Relaxed structures from a DFT study of interstitial H in amorphous In-Ga-Sn-Zn oxide (In:Ga:Sn:Zn = 2:1:1:2)

They can include metastable forms and reference structures, such as a clean host or a free molecule. Learned potentials proposed many of the starting structures, and made any amorphous part.

A periodic cell (Ga10HIn20O85Sn10Zn20, charge +1), relaxed in HSE06:
146
Lattice="12.2113 0 0 0 12.2113 0 0 0 12.2113" pbc="T T T"
O 10.126 0.318 0.042
Zn 10.619 2.438 0.109
O 0.61 10.883 0.052
O 1.916 8.068 0.179
O 4.808 8.244 0.212
Sn 6.145 9.736 0.27
Zn 8.217 0.295 0.482
O 4.953 2.209 0.531
In 5.871 6.388 0.524
Zn 6.839 3.128 0.742
O 1.491 5.405 0.651
Sn 1.41 0.398 0.81
O 7.745 10.777 1.089
In 10.85 10.78 1.115
O 5.131 11.355 1.113
O 8.312 2.048 1.367
Ga 2.572 6.803 1.422
O 11.572 3.359 1.545
In 9.066 5.39 1.501
O 9.054 7.551 1.541
Zn 1.612 9.593 1.452
O 11.919 8.982 1.701
O 6.848 4.846 1.763
O 4.283 6.282 1.947
O 6.598 8.526 1.898
O 1.983 1.936 1.976
Ga 0.193 4.968 2.034
O 12.1 0.153 2.337
In 3.908 2.362 2.347
O 2.236 11.29 2.261
O 10.915 5.917 2.529
O 2.83 8.493 2.721
Zn 4.062 11.107 2.69
O 1.484 6.179 2.882
In 4.938 7.969 3.045
In 10.58 8.048 2.968
In 7.415 10.201 3.024
O 9.755 10.341 3.018
In 12.166 2.188 3.139
Sn 8.476 2.206 3.331
O 9.006 4.13 3.429
O 6.495 2.568 3.63
O 4.018 3.958 3.591
O 4.443 0.748 3.734
O 5.222 9.955 3.668
O 7.801 0.158 3.792
In 6.011 4.702 3.801
O 10.205 1.429 3.94
O 0.273 4.173 3.949
Ga 1.666 7.728 3.907
In 1.091 11.759 4.13
O 6.234 6.751 4.261
H 3.726 0.572 4.377
In 2.298 4.791 4.396
O 9.504 7.035 4.446
O 0.109 8.461 4.406
Sn 9.779 11.717 4.472
In 10.499 5.113 4.641
O 1.203 1.621 4.741
Ga 7.826 7.512 4.923
O 7.659 9.314 4.858
Sn 6.14 1.12 5.039
O 2.71 6.759 5.046
O 2.799 11.14 5.108
O 11.567 11.349 5.238
Zn 4.62 10.284 5.434
O 7.872 1.799 5.911
O 6.13 4.405 5.941
O 5.957 11.587 6.016
O 11.538 6.114 6.237
O 2.444 3.923 6.322
O 9.005 11.306 6.269
In 12.172 8.183 6.431
O 4.903 1.854 6.46
O 9.456 4.463 6.502
Zn 7.402 10.155 6.582
Sn 1.41 2.189 6.69
Zn 7.696 3.597 6.712
O 7.857 7.126 6.727
Zn 3.258 7.469 6.712
Zn 6.299 6.09 6.934
O 3.745 9.305 6.852
Ga 2.412 10.807 6.919
O 1.307 0.24 7.007
Zn 4.444 3.731 6.971
Ga 8.586 0.632 7.211
Zn 0.796 5.188 7.167
O 0.837 9.886 7.283
O 0.007 3.423 7.43
O 4.432 6.162 7.369
In 11.64 11.539 7.414
In 9.679 6.457 7.508
O 10.312 1.108 7.57
O 1.434 7.041 7.598
O 10.534 8.372 7.604
Zn 5.307 0.398 7.711
In 10.24 3.17 8.143
O 3.734 11.515 8.18
O 6.69 9.724 8.297
O 7.219 0.342 8.432
O 2.105 2.219 8.635
O 8.114 3.134 8.649
Zn 4.601 9.659 8.689
O 4.581 4.062 8.923
O 6.734 6.035 9.007
O 10.433 10.895 9.076
O 9.901 5.151 9.208
Ga 1.558 7.831 9.232
Zn 7.097 8.057 9.318
Sn 4.67 6.047 9.356
Ga 10.497 9.057 9.37
In 2.675 0.445 9.516
O 0.683 11.93 9.523
O 4.978 7.972 9.646
O 9.136 7.834 9.703
O 2.561 9.328 9.688
Zn 7.191 1.81 9.774
Zn 7.026 10.977 9.789
O 4.71 1.412 9.995
O 10.859 2.316 10.024
O 2.622 6.468 10.044
O 0.025 8.516 10.017
In 0.745 2.721 10.111
In 7.945 4.785 10.159
O 0.29 4.757 10.311
In 11.066 0.223 10.413
Zn 1.025 10.269 10.457
Sn 4.571 3.305 10.77
Ga 10.808 5.218 10.843
O 5.246 10.686 10.752
O 6.645 3.334 11.009
O 2.606 3.457 11.076
Ga 1.919 5.162 11.137
Zn 3.531 8.435 11.093
O 7.446 9.13 11.105
O 7.016 0.424 11.178
O 4.721 5.305 11.306
O 2.941 0.228 11.631
Sn 4.992 0.273 11.689
O 0.308 1.483 11.747
O 7.745 6.277 11.75
O 10.339 9.485 11.665
O 10.751 6.727 11.808
Sn 9.01 7.965 11.774
O 9.596 4.207 11.895
Zn 12.057 8.125 12.071

A periodic cell (Ga10HIn20O85Sn10Zn20, charge +1), relaxed in r2SCAN:
146
Lattice="12.2113 0 0 0 12.2113 0 0 0 12.2113" pbc="T T T"
O 0.694 10.884 0.049
O 10.115 0.289 0.125
Zn 10.543 2.399 0.11
O 1.872 8.017 0.248
Sn 6.057 9.849 0.256
O 4.934 2.31 0.468
In 5.974 6.245 0.529
Zn 8.194 0.173 0.558
O 1.362 5.234 0.559
Zn 6.863 3.065 0.717
Sn 1.466 0.441 0.79
O 4.139 9.376 0.846
O 7.806 10.569 1.143
O 5.506 11.737 1.143
Ga 2.462 6.569 1.216
In 10.966 10.796 1.217
O 6.413 8.141 1.315
O 8.307 1.98 1.374
Zn 1.82 9.634 1.439
In 9.105 5.399 1.458
O 11.461 3.336 1.553
O 9.015 7.598 1.626
O 4.184 6.438 1.74
O 6.871 4.774 1.755
O 12.039 8.992 1.797
O 1.981 2.026 1.934
Ga 0.129 4.924 2.012
O 2.358 11.374 2.24
O 12.16 0.139 2.364
In 3.957 2.292 2.398
O 10.923 5.953 2.538
Zn 4.248 11.342 2.554
O 1.513 6.197 2.775
In 4.872 8.119 2.762
In 10.548 8.103 3.02
In 12.168 2.178 3.116
O 9.809 10.344 3.09
In 7.483 10.364 3.13
O 2.762 8.766 3.282
Sn 8.48 2.208 3.351
O 9.014 4.145 3.392
O 4.026 4.042 3.491
O 5.333 10.008 3.519
O 4.528 0.758 3.666
O 6.52 2.643 3.676
O 7.905 0.17 3.781
In 6.02 4.733 3.814
O 0.282 4.184 3.892
Ga 1.471 7.602 3.935
O 10.251 1.489 3.99
H 2.767 9.534 3.959
O 6.171 6.819 4.069
In 1.251 11.836 4.151
In 2.292 4.692 4.385
O 9.454 7.009 4.48
O 12.174 8.395 4.473
Sn 9.886 11.759 4.524
In 10.484 5.107 4.616
O 1.286 1.689 4.706
Ga 7.743 7.469 4.878
O 7.6 9.28 4.861
Sn 5.986 1.138 5.007
O 2.72 10.68 5.024
O 2.369 6.623 5.193
O 11.678 11.389 5.264
Zn 4.698 10.234 5.362
O 7.785 1.768 5.901
O 6.055 4.471 5.994
O 5.956 11.561 5.992
O 11.533 6.049 6.258
O 9.001 11.239 6.256
O 2.499 3.916 6.352
O 4.861 1.838 6.548
O 9.416 4.405 6.451
In 12.181 8.134 6.507
Zn 7.385 10.104 6.605
Sn 1.509 2.147 6.677
Zn 7.629 3.573 6.679
O 7.808 7.102 6.698
Zn 3.164 7.476 6.676
O 1.462 0.155 6.882
O 3.856 9.247 6.873
Ga 2.478 10.667 6.918
Zn 4.446 3.687 7.047
Zn 6.259 6.109 7.059
Ga 8.569 0.592 7.153
Zn 0.819 5.155 7.192
O 10.317 1.086 7.44
In 9.655 6.407 7.417
O 0.87 9.83 7.376
In 11.727 11.557 7.443
O 0.056 3.356 7.457
O 4.451 6.441 7.536
O 10.488 8.335 7.612
Zn 5.344 0.343 7.729
O 1.4 7.009 7.704
In 10.229 3.135 8.085
O 3.78 11.435 8.183
O 6.655 9.657 8.321
O 7.251 0.287 8.426
O 2.166 2.166 8.608
O 8.089 3.142 8.604
Zn 4.612 9.589 8.804
O 4.572 4.181 8.935
O 6.705 6.137 9.099
O 10.446 10.864 9.083
O 9.888 5.163 9.166
Ga 1.572 7.819 9.329
Zn 7.177 8.074 9.371
Ga 10.514 9.025 9.357
In 2.737 0.398 9.5
Sn 4.626 6.162 9.497
O 0.673 11.972 9.469
Zn 7.26 1.801 9.753
O 9.155 7.87 9.806
O 2.585 9.324 9.757
Zn 7.083 10.963 9.796
O 4.78 1.443 9.91
O 10.786 2.216 9.966
In 0.676 2.618 10.003
In 7.963 4.787 10.137
O 2.579 6.428 10.113
O 0.022 8.531 10.078
O 0.217 4.688 10.199
O 4.954 8.027 10.158
Zn 1.009 10.299 10.428
In 11.029 0.148 10.478
Sn 4.572 3.322 10.749
O 5.236 10.768 10.731
Ga 10.787 5.253 10.82
O 6.668 3.343 10.984
O 2.577 3.376 10.99
Ga 1.829 5.035 11.03
O 7.424 9.25 11.085
O 7.127 0.426 11.154
O 4.696 5.293 11.382
Zn 3.506 8.698 11.376
O 2.999 0.269 11.61
Sn 5.064 0.392 11.648
O 0.275 1.464 11.731
O 9.606 4.167 11.844
O 7.85 6.256 11.754
O 10.373 9.513 11.797
O 10.738 6.711 11.883
Sn 8.964 8.06 11.868
Zn 12.012 8.156 12.161

A periodic cell (Ga10HIn20O85Sn10Zn20, charge +1), relaxed in HSE06:
146
Lattice="12.2113 0 0 0 12.2113 0 0 0 12.2113" pbc="T T T"
O 10.116 0.278 0.109
Zn 10.55 2.394 0.131
O 0.694 10.881 0.061
O 1.874 8.018 0.262
Sn 6.055 9.857 0.268
Zn 8.19 0.168 0.539
O 4.934 2.317 0.461
In 5.993 6.241 0.533
O 1.376 5.241 0.567
Zn 6.867 3.072 0.708
Sn 1.473 0.424 0.796
O 4.155 9.363 0.848
O 5.474 11.74 1.124
Ga 2.47 6.574 1.227
O 7.768 10.586 1.174
In 10.966 10.801 1.22
O 6.416 8.136 1.3
O 8.302 1.973 1.374
In 9.121 5.399 1.457
Zn 1.8 9.627 1.455
O 11.502 3.321 1.558
O 9.029 7.575 1.61
O 4.195 6.449 1.729
O 6.884 4.777 1.759
O 12.024 9.001 1.809
O 2.002 1.991 1.941
Ga 0.147 4.915 2.02
O 2.352 11.363 2.246
O 12.167 0.138 2.364
In 3.964 2.29 2.382
O 10.943 5.948 2.531
Zn 4.247 11.351 2.56
In 4.884 8.124 2.74
O 1.536 6.186 2.784
In 10.551 8.091 3.008
In 12.176 2.171 3.121
O 9.804 10.368 3.091
In 7.472 10.388 3.155
Sn 8.494 2.213 3.332
O 2.764 8.742 3.311
O 9.069 4.127 3.364
O 4.031 4.035 3.475
O 5.33 10 3.514
O 4.583 0.781 3.642
O 6.567 2.668 3.709
O 7.894 0.186 3.794
In 6.011 4.734 3.818
O 0.304 4.178 3.889
O 10.244 1.475 3.969
Ga 1.474 7.574 3.956
H 2.76 9.518 3.958
O 6.173 6.809 4.057
In 1.23 11.833 4.145
In 2.306 4.67 4.384
O 9.443 7 4.436
O 12.175 8.369 4.477
Sn 9.885 11.764 4.525
In 10.485 5.114 4.607
O 1.252 1.668 4.719
Ga 7.743 7.463 4.864
O 7.596 9.271 4.853
Sn 6.023 1.139 4.998
O 2.702 10.71 5.027
O 2.346 6.583 5.218
O 11.667 11.401 5.268
Zn 4.672 10.251 5.35
O 7.795 1.758 5.919
O 6.059 4.475 5.997
O 5.959 11.558 5.967
O 11.513 6.068 6.237
O 8.998 11.248 6.244
O 2.509 3.873 6.333
O 9.429 4.401 6.449
O 4.905 1.83 6.532
In 12.161 8.149 6.508
Zn 7.385 10.105 6.599
Sn 1.469 2.155 6.68
Zn 7.642 3.567 6.671
O 7.823 7.071 6.672
Zn 3.152 7.471 6.685
O 1.445 0.177 6.908
O 3.825 9.258 6.861
Ga 2.46 10.681 6.914
Zn 4.455 3.663 7.048
Zn 6.255 6.113 7.061
Ga 8.572 0.588 7.162
Zn 0.805 5.175 7.153
O 0.027 3.382 7.383
In 9.656 6.389 7.407
O 0.849 9.847 7.355
In 11.728 11.568 7.449
O 10.316 1.078 7.459
O 4.457 6.475 7.556
O 10.486 8.309 7.626
Zn 5.347 0.318 7.696
O 1.376 7.027 7.705
In 10.239 3.129 8.087
O 3.763 11.448 8.181
O 6.643 9.656 8.319
O 7.249 0.28 8.426
O 2.103 2.175 8.62
O 8.108 3.144 8.61
Zn 4.596 9.578 8.788
O 4.566 4.188 8.941
O 6.701 6.138 9.098
O 10.471 10.864 9.091
O 9.88 5.168 9.171
Ga 1.566 7.816 9.335
Zn 7.16 8.084 9.4
Ga 10.516 9.024 9.356
In 2.73 0.42 9.487
Sn 4.631 6.162 9.5
O 0.683 11.97 9.489
Zn 7.247 1.803 9.745
O 9.145 7.9 9.82
O 2.582 9.312 9.759
Zn 7.061 10.961 9.8
O 4.762 1.461 9.924
O 10.818 2.214 9.957
In 0.688 2.622 10.066
In 7.955 4.794 10.125
O 2.58 6.427 10.11
O 0.021 8.537 10.079
O 0.215 4.679 10.223
O 4.954 8.021 10.151
Zn 1.016 10.297 10.434
In 11.044 0.156 10.476
O 5.234 10.769 10.745
Sn 4.578 3.335 10.753
Ga 10.78 5.252 10.823
O 2.591 3.398 10.996
O 6.668 3.353 10.973
Ga 1.829 5.047 11.037
O 7.422 9.256 11.113
O 7.102 0.436 11.155
O 4.72 5.3 11.377
Zn 3.514 8.693 11.378
O 2.988 0.278 11.598
Sn 5.049 0.393 11.639
O 7.853 6.252 11.741
O 0.278 1.451 11.754
O 10.361 9.511 11.828
O 9.624 4.17 11.867
O 10.736 6.72 11.862
Sn 8.964 8.056 11.866
Zn 12 8.166 12.165

A periodic cell (Ga10HIn20O85Sn10Zn20, charge +1), relaxed in r2SCAN:
146
Lattice="12.2113 0 0 0 12.2113 0 0 0 12.2113" pbc="T T T"
O 10.082 0.299 0.094
O 1.902 7.913 0.108
O 4.783 8.222 0.186
Sn 6.138 9.712 0.244
Zn 10.466 2.371 0.327
Zn 8.171 0.295 0.546
O 4.97 2.21 0.521
In 5.884 6.394 0.541
O 1.516 5.304 0.741
Sn 1.407 0.304 0.83
Zn 6.864 3.097 0.772
O 7.794 10.724 1.052
In 10.796 10.718 1.076
O 5.159 11.331 1.118
Zn 1.69 9.488 1.249
O 8.385 2.061 1.411
In 9.059 5.327 1.527
Ga 2.579 6.729 1.464
O 9 7.494 1.501
O 11.562 3.251 1.659
O 6.872 4.844 1.744
O 11.95 8.938 1.689
O 6.572 8.508 1.89
O 1.96 1.836 2.02
O 4.309 6.235 1.986
Ga 0.193 4.868 2.106
O 2.265 11.112 2.156
In 3.916 2.305 2.384
O 12.102 12.183 2.397
O 10.923 5.882 2.54
O 2.842 8.434 2.618
Zn 4.077 11.267 2.758
In 10.51 8.032 2.869
O 1.436 6.174 2.963
In 7.343 10.243 3.007
O 9.802 10.241 3.008
In 4.925 7.966 3.086
In 0.048 2.028 3.216
Sn 8.486 2.182 3.437
O 8.989 4.137 3.495
O 4.508 0.754 3.614
O 6.494 2.618 3.575
O 4.027 3.941 3.618
O 7.908 0.112 3.693
O 5.184 9.968 3.677
In 6.015 4.731 3.774
Ga 1.775 7.726 3.924
In 0.895 10.922 3.902
O 10.272 1.419 4.002
O 0.303 4.077 3.991
O 6.279 6.776 4.276
In 2.328 4.778 4.427
O 0.402 8.796 4.422
O 9.554 7.098 4.457
Sn 9.759 11.671 4.452
In 10.518 5.121 4.659
H 2.154 1.049 4.784
O 1.601 1.856 4.806
O 7.667 9.373 4.845
Ga 7.861 7.572 4.923
Sn 5.888 1.236 4.992
O 2.921 6.79 4.981
O 2.615 11.108 5.054
O 11.542 11.327 5.254
Zn 4.525 10.398 5.402
O 7.779 1.84 5.792
O 6.146 4.434 5.927
O 5.883 11.681 5.996
O 11.61 6.227 6.153
O 8.962 11.331 6.274
O 2.462 4.096 6.433
In 12.197 8.295 6.429
O 4.756 1.952 6.511
O 9.475 4.546 6.524
Zn 7.322 10.231 6.543
Zn 7.719 3.639 6.674
O 7.863 7.198 6.732
Zn 3.326 7.519 6.697
O 3.71 9.372 6.833
Sn 1.517 2.321 6.851
Zn 6.316 6.136 6.893
Ga 2.346 10.899 6.898
O 1.276 0.367 7.014
Zn 4.465 3.867 6.988
Ga 8.514 0.697 7.124
Zn 0.819 5.281 7.14
O 4.443 6.148 7.348
O 0.009 3.519 7.387
O 0.796 9.991 7.362
In 11.593 11.649 7.418
O 10.25 1.175 7.48
O 1.48 7.125 7.546
In 9.675 6.532 7.567
O 10.537 8.45 7.577
Zn 5.269 0.486 7.726
In 10.265 3.2 8.143
O 3.697 11.568 8.148
O 6.658 9.777 8.27
O 7.179 0.401 8.392
O 8.103 3.142 8.603
Zn 4.57 9.715 8.661
O 2.133 2.304 8.772
O 4.61 4.064 8.951
O 6.736 6.066 8.967
O 10.401 10.944 9.099
O 9.912 5.143 9.236
Ga 1.57 7.827 9.225
Zn 7.072 8.09 9.251
Sn 4.673 6.054 9.355
Ga 10.48 9.101 9.368
In 2.675 0.457 9.549
O 0.663 11.992 9.523
O 9.13 7.82 9.618
O 4.953 8.001 9.586
O 2.553 9.345 9.689
Zn 7.206 1.821 9.77
Zn 7.012 11.023 9.752
O 4.714 1.404 9.992
O 10.88 2.321 9.997
O 2.61 6.434 10.007
O 0.015 8.504 9.988
In 7.921 4.779 10.113
In 0.745 2.711 10.281
O 0.306 4.76 10.378
Zn 0.977 10.285 10.364
In 11.042 0.251 10.462
O 5.238 10.69 10.721
Sn 4.582 3.304 10.807
Ga 10.804 5.148 10.886
O 6.675 3.319 11.024
Zn 3.539 8.441 11.059
O 7.426 9.086 11.059
O 7.049 0.413 11.167
O 2.62 3.459 11.175
Ga 1.939 5.181 11.193
O 4.717 5.324 11.32
O 10.323 9.43 11.614
O 2.942 0.214 11.654
Sn 5.006 0.271 11.702
O 7.734 6.237 11.699
Sn 8.984 7.903 11.718
O 0.25 1.426 11.842
O 10.73 6.697 11.797
O 9.615 4.144 11.954
Zn 12.052 8.073 12.025
O 0.574 10.821 12.204

A periodic cell (Ga10HIn20O85Sn10Zn20, charge +1), relaxed in HSE06:
146
Lattice="12.2113 0 0 0 12.2113 0 0 0 12.2113" pbc="T T T"
O 0.587 10.81 0.025
O 10.107 0.289 0.084
O 1.919 7.914 0.13
O 4.836 8.224 0.194
Sn 6.161 9.733 0.247
Zn 10.504 2.368 0.321
Zn 8.193 0.305 0.511
O 4.97 2.222 0.518
In 5.899 6.375 0.509
O 1.526 5.301 0.737
Sn 1.419 0.287 0.846
Zn 6.867 3.103 0.755
In 10.815 10.725 1.095
O 7.77 10.766 1.07
O 5.147 11.331 1.101
Zn 1.691 9.47 1.29
O 8.381 2.063 1.407
In 9.075 5.298 1.534
Ga 2.593 6.713 1.471
O 8.986 7.442 1.472
O 11.598 3.237 1.663
O 6.885 4.849 1.736
O 11.944 8.928 1.725
O 6.606 8.564 1.9
O 1.978 1.804 2.038
O 4.337 6.244 1.962
Ga 0.204 4.862 2.105
O 2.263 11.099 2.182
In 3.919 2.304 2.375
O 12.12 12.179 2.41
O 10.936 5.878 2.53
O 2.86 8.398 2.647
Zn 4.087 11.285 2.748
In 10.466 8.019 2.827
O 1.455 6.15 2.953
In 4.957 7.988 3.028
In 7.322 10.281 3.019
O 9.799 10.259 3.002
In 0.052 2.02 3.219
Sn 8.496 2.186 3.415
O 9.036 4.119 3.473
O 4.566 0.772 3.583
O 6.528 2.646 3.598
O 4.015 3.947 3.59
O 7.901 0.127 3.708
O 5.166 9.969 3.679
In 5.993 4.742 3.762
Ga 1.768 7.692 3.928
In 0.896 10.921 3.924
O 10.263 1.405 3.975
O 0.306 4.071 3.99
O 6.269 6.781 4.243
In 2.316 4.744 4.434
O 9.536 7.091 4.413
Sn 9.753 11.676 4.443
O 0.459 8.816 4.457
In 10.526 5.13 4.645
H 2.081 1.017 4.838
O 1.546 1.831 4.841
O 7.662 9.372 4.831
Ga 7.851 7.572 4.899
Sn 5.923 1.237 4.977
O 2.806 6.728 5.051
O 2.596 11.18 5.084
O 11.526 11.334 5.247
Zn 4.485 10.427 5.391
O 7.788 1.837 5.795
O 6.145 4.451 5.915
O 5.883 11.682 5.971
O 11.61 6.234 6.127
O 8.961 11.34 6.261
O 2.451 4.056 6.433
In 0.001 8.291 6.434
O 4.803 1.952 6.487
O 9.491 4.543 6.515
Zn 7.317 10.234 6.53
Zn 7.729 3.642 6.646
O 7.877 7.172 6.697
Zn 3.295 7.522 6.707
O 3.675 9.383 6.823
Sn 1.47 2.322 6.875
Zn 6.305 6.146 6.887
Ga 2.321 10.916 6.916
O 1.234 0.379 7.045
Zn 4.47 3.849 6.984
Ga 8.509 0.698 7.12
Zn 0.816 5.287 7.123
O 12.198 3.531 7.391
O 4.435 6.17 7.356
O 0.773 10.004 7.356
In 11.569 11.647 7.402
O 10.238 1.172 7.495
In 9.678 6.513 7.535
O 1.452 7.13 7.581
O 10.552 8.411 7.575
Zn 5.261 0.467 7.687
In 10.259 3.193 8.157
O 3.679 11.581 8.155
O 6.639 9.774 8.26
O 7.171 0.404 8.382
O 8.107 3.153 8.595
Zn 4.548 9.698 8.65
O 2.1 2.294 8.784
O 4.603 4.071 8.949
O 6.721 6.078 8.95
O 10.437 10.934 9.104
O 9.897 5.146 9.234
Sn 4.668 6.055 9.347
Ga 1.568 7.826 9.254
Zn 7.062 8.104 9.277
Ga 10.497 9.088 9.344
In 2.683 0.47 9.568
O 9.134 7.847 9.623
O 4.945 7.992 9.598
O 0.693 11.988 9.564
O 2.562 9.329 9.71
Zn 6.987 11.036 9.734
Zn 7.194 1.831 9.756
O 4.701 1.417 10.012
O 10.898 2.303 9.998
O 2.608 6.431 10.02
O 0.016 8.518 10.003
In 7.9 4.794 10.078
In 0.749 2.705 10.309
O 0.295 4.741 10.399
Zn 0.997 10.283 10.388
In 11.072 0.242 10.464
O 5.255 10.704 10.734
Sn 4.583 3.312 10.801
Ga 10.793 5.152 10.884
O 6.669 3.338 11.005
Zn 3.555 8.415 11.084
O 7.439 9.091 11.078
O 7.035 0.439 11.164
O 2.63 3.468 11.167
Ga 1.931 5.176 11.192
O 4.728 5.324 11.3
O 2.95 0.217 11.669
Sn 5.009 0.28 11.705
O 7.726 6.242 11.652
Sn 8.99 7.896 11.705
O 10.321 9.423 11.675
O 10.733 6.709 11.769
O 0.273 1.416 11.858
O 9.641 4.147 11.977
Zn 12.039 8.095 12.042

A periodic cell (Ga10HIn20O85Sn10Zn20, charge -1), relaxed in r2SCAN:
146
Lattice="12.2113 0 0 0 12.2113 0 0 0 12.2113" pbc="T T T"
O 0.598 10.914 0.009
O 10.082 0.327 0.056
O 4.744 8.199 0.144
Zn 10.58 2.429 0.175
O 1.881 8.068 0.163
Sn 6.071 9.677 0.273
O 4.957 2.182 0.52
Zn 8.177 0.266 0.552
In 5.856 6.42 0.592
O 1.497 5.435 0.74
Sn 1.406 0.422 0.809
Zn 6.838 3.098 0.783
O 7.695 10.722 1.088
In 10.839 10.774 1.083
O 5.046 11.276 1.088
O 8.331 2.03 1.401
Zn 1.584 9.623 1.442
In 9.044 5.385 1.516
Ga 2.536 6.886 1.508
O 9.017 7.582 1.539
O 11.555 3.387 1.562
O 11.894 8.988 1.598
O 6.859 4.838 1.763
O 6.472 8.435 1.918
O 1.977 1.981 1.957
O 4.24 6.269 1.966
Ga 0.205 4.996 2.102
O 2.255 11.315 2.245
O 12.091 0.156 2.329
In 3.943 2.218 2.423
O 10.888 5.914 2.511
O 2.779 8.553 2.674
Zn 4.086 11.158 2.801
In 10.572 8.054 2.944
O 1.449 6.292 3.01
In 7.365 10.143 3.029
O 9.758 10.297 2.979
In 12.176 2.201 3.141
In 4.832 7.865 3.256
Sn 8.484 2.165 3.404
O 9.015 4.109 3.458
O 4.599 0.67 3.608
O 6.52 2.595 3.629
O 4.073 3.895 3.584
O 5.218 9.898 3.728
O 7.873 0.102 3.754
In 6.037 4.683 3.817
O 10.248 1.425 3.996
O 0.318 4.194 3.952
Ga 1.763 7.886 4.077
In 1.163 11.78 4.134
In 2.426 4.872 4.331
O 6.316 6.707 4.304
O 12.164 8.389 4.289
Sn 9.803 11.671 4.449
O 9.497 6.999 4.454
O 1.22 1.633 4.733
In 10.508 5.116 4.655
O 3.334 6.776 4.731
O 7.707 9.313 4.878
Sn 5.98 1.127 4.997
Ga 7.858 7.506 4.969
O 2.747 10.958 5.135
O 11.604 11.312 5.232
Zn 4.62 10.309 5.483
H 1.938 8.546 5.556
O 7.803 1.786 5.864
O 6.118 4.396 5.974
O 5.967 11.605 6.051
O 2.445 4.003 6.292
O 11.535 6.123 6.264
In 12.193 8.244 6.35
O 9.032 11.288 6.276
O 4.831 1.881 6.505
O 9.43 4.469 6.513
Zn 3.311 7.468 6.562
Zn 7.404 10.166 6.586
Sn 1.467 2.208 6.667
Zn 7.675 3.576 6.721
O 7.849 7.162 6.788
Zn 6.294 6.094 6.933
O 3.829 9.291 6.936
O 1.342 0.248 7.005
Zn 4.426 3.779 6.99
Ga 2.412 10.742 6.954
Zn 0.808 5.187 7.145
Ga 8.557 0.634 7.16
O 0.026 3.425 7.426
O 4.412 6.139 7.364
O 0.815 9.895 7.415
In 11.636 11.573 7.408
O 10.289 1.132 7.512
In 9.697 6.495 7.546
O 1.492 7.012 7.528
O 10.566 8.417 7.588
Zn 5.314 0.428 7.738
In 10.237 3.18 8.117
O 3.742 11.525 8.18
O 6.742 9.74 8.312
O 7.229 0.351 8.436
O 2.142 2.276 8.626
O 8.095 3.126 8.65
Zn 4.63 9.695 8.748
O 4.574 4.053 8.949
O 6.729 6.016 9.005
Ga 1.552 7.846 9.145
O 10.402 10.93 9.07
O 9.912 5.142 9.221
Zn 7.09 8.04 9.28
Sn 4.655 6.046 9.366
Ga 10.488 9.087 9.373
In 2.671 0.469 9.485
O 0.664 11.972 9.515
O 4.992 7.972 9.626
O 9.128 7.821 9.657
O 2.549 9.338 9.665
Zn 7.189 1.798 9.791
Zn 7.062 10.972 9.812
O 4.734 1.411 9.981
O 10.854 2.335 9.992
O 0.025 8.505 9.993
In 0.745 2.743 10.108
O 2.602 6.488 10.058
In 7.939 4.772 10.173
In 11.043 0.245 10.424
O 0.301 4.782 10.366
Zn 1.014 10.283 10.42
O 5.23 10.679 10.7
Sn 4.572 3.3 10.814
Ga 10.802 5.197 10.867
O 6.664 3.311 11.04
O 2.59 3.474 11.107
Zn 3.452 8.385 11.065
O 7.409 9.111 11.095
O 7.033 0.391 11.191
Ga 1.927 5.196 11.211
O 4.72 5.307 11.332
O 2.923 0.26 11.605
O 10.303 9.504 11.569
Sn 4.982 0.251 11.687
O 0.265 1.513 11.76
O 7.741 6.268 11.76
O 10.731 6.728 11.806
Sn 8.991 7.962 11.755
O 9.583 4.179 11.9
Zn 12.075 8.097 12.025
